Relaxed structures: Cr(110) on Y2SiO5(−111) (X2 oxyorthosilicate structure)

The metal film is strained to fit the substrate, and the learned potential PET-MAD placed it. DFT then relaxed the substrate's upper half and the film's two nearest planes, with the rest of the film rigid.

The substrate's slab alone (40 O, 8 Si and 16 Y atoms), relaxed in r2SCAN+rVV10:
64
Lattice="0.0849 7.9403 0 -9.5375 0 0 0 0 29.2601" pbc="T T F"
O -7.999 5.93 5.5
O -3.49 0.671 5.676
Y -0.515 5.414 5.823
Y -7.879 0.114 6.346
O -2.186 4.026 6.317
O -5.55 6.91 6.27
Si -4.835 0.364 6.511
O -6.074 1.439 6.547
O -0.557 7.296 6.732
O -9.173 1.95 7.126
Y -6.557 5.156 7.059
Y -1.949 1.122 7.151
O -4.619 4.204 7.642
O -9.205 4.611 7.642
Si -2.986 4.218 7.715
O -4.214 0.438 8.06
Si -8.74 3.123 8.179
O -7.638 6.921 8.176
O -7.147 3.366 8.405
O -2.463 5.534 8.537
O -2.709 2.829 8.592
Y -5.153 2.339 9.008
Y -0.366 6.321 9.042
O -1.608 0.215 9.237
O -9.395 2.911 9.652
Si -7.025 7.272 9.664
Y -3.55 7.168 9.813
O -6.86 0.904 9.85
O -5.685 6.387 9.869
Y -1.734 2.018 10.497
O -8.217 6.623 10.564
O -3.86 1.212 10.728
O -5.663 3.31 10.955
O -1.204 5.733 11.053
Y -7.746 2.47 11.176
O -3.724 6.05 11.824
O -2.669 3.578 11.857
Y -5.872 5.274 11.891
O -0.096 1.584 12.039
Si -2.392 5.146 12.003
O -7.893 4.273 12.459
Y -9.06 6.092 12.638
Y -4.352 2.152 12.701
O -6.778 1.659 13.092
O -6.968 6.894 13.172
O -2.35 1.119 13.27
Si -0.756 1.363 13.505
O -1.756 5.511 13.479
O -5.298 4.053 13.631
Si -6.519 0.275 13.98
O -0.213 7.811 14.038
O -4.886 0.275 14.058
Y -7.553 3.36 14.539
O -0.333 2.531 14.566
Y -2.853 7.269 14.61
O -8.865 5.122 14.959
O -3.432 3.04 15.121
Si -4.666 4.121 15.174
Y -1.621 4.372 15.322
O -7.326 0.487 15.371
O -3.85 5.508 15.404
Y -8.901 7.012 15.854
O -6.008 3.819 16.015
O -1.418 6.498 16.172

The strained film alone (48 Cr atoms), relaxed in r2SCAN+rVV10:
48
Lattice="0.0849 7.9403 0 -9.5375 0 0 0 0 29.2601" pbc="T T F"
Cr -6.742 0.899 18.394
Cr -3.563 0.899 18.394
Cr -0.384 0.899 18.394
Cr -8.311 2.884 18.394
Cr -5.132 2.884 18.394
Cr -1.952 2.884 18.394
Cr -6.7 4.869 18.394
Cr -3.521 4.869 18.394
Cr -0.342 4.869 18.394
Cr -8.268 6.854 18.394
Cr -5.089 6.854 18.394
Cr -1.91 6.854 18.394
Cr -8.333 0.899 20.491
Cr -5.154 0.899 20.491
Cr -1.975 0.899 20.491
Cr -6.723 2.884 20.491
Cr -3.543 2.884 20.491
Cr -0.364 2.884 20.491
Cr -8.291 4.869 20.491
Cr -5.112 4.869 20.491
Cr -1.933 4.869 20.491
Cr -6.68 6.854 20.491
Cr -3.501 6.854 20.491
Cr -0.322 6.854 20.491
Cr -6.744 0.899 22.599
Cr -3.565 0.899 22.599
Cr -0.386 0.899 22.599
Cr -8.313 2.884 22.6
Cr -5.133 2.884 22.6
Cr -1.954 2.884 22.6
Cr -6.702 4.869 22.599
Cr -3.523 4.869 22.599
Cr -0.343 4.869 22.599
Cr -8.27 6.854 22.6
Cr -5.091 6.854 22.6
Cr -1.912 6.854 22.6
Cr -8.334 0.899 24.682
Cr -5.155 0.899 24.682
Cr -1.975 0.899 24.682
Cr -6.723 2.884 24.682
Cr -3.544 2.884 24.682
Cr -0.365 2.884 24.682
Cr -8.291 4.869 24.682
Cr -5.112 4.869 24.682
Cr -1.933 4.869 24.682
Cr -6.681 6.854 24.682
Cr -3.501 6.854 24.682
Cr -0.322 6.854 24.682
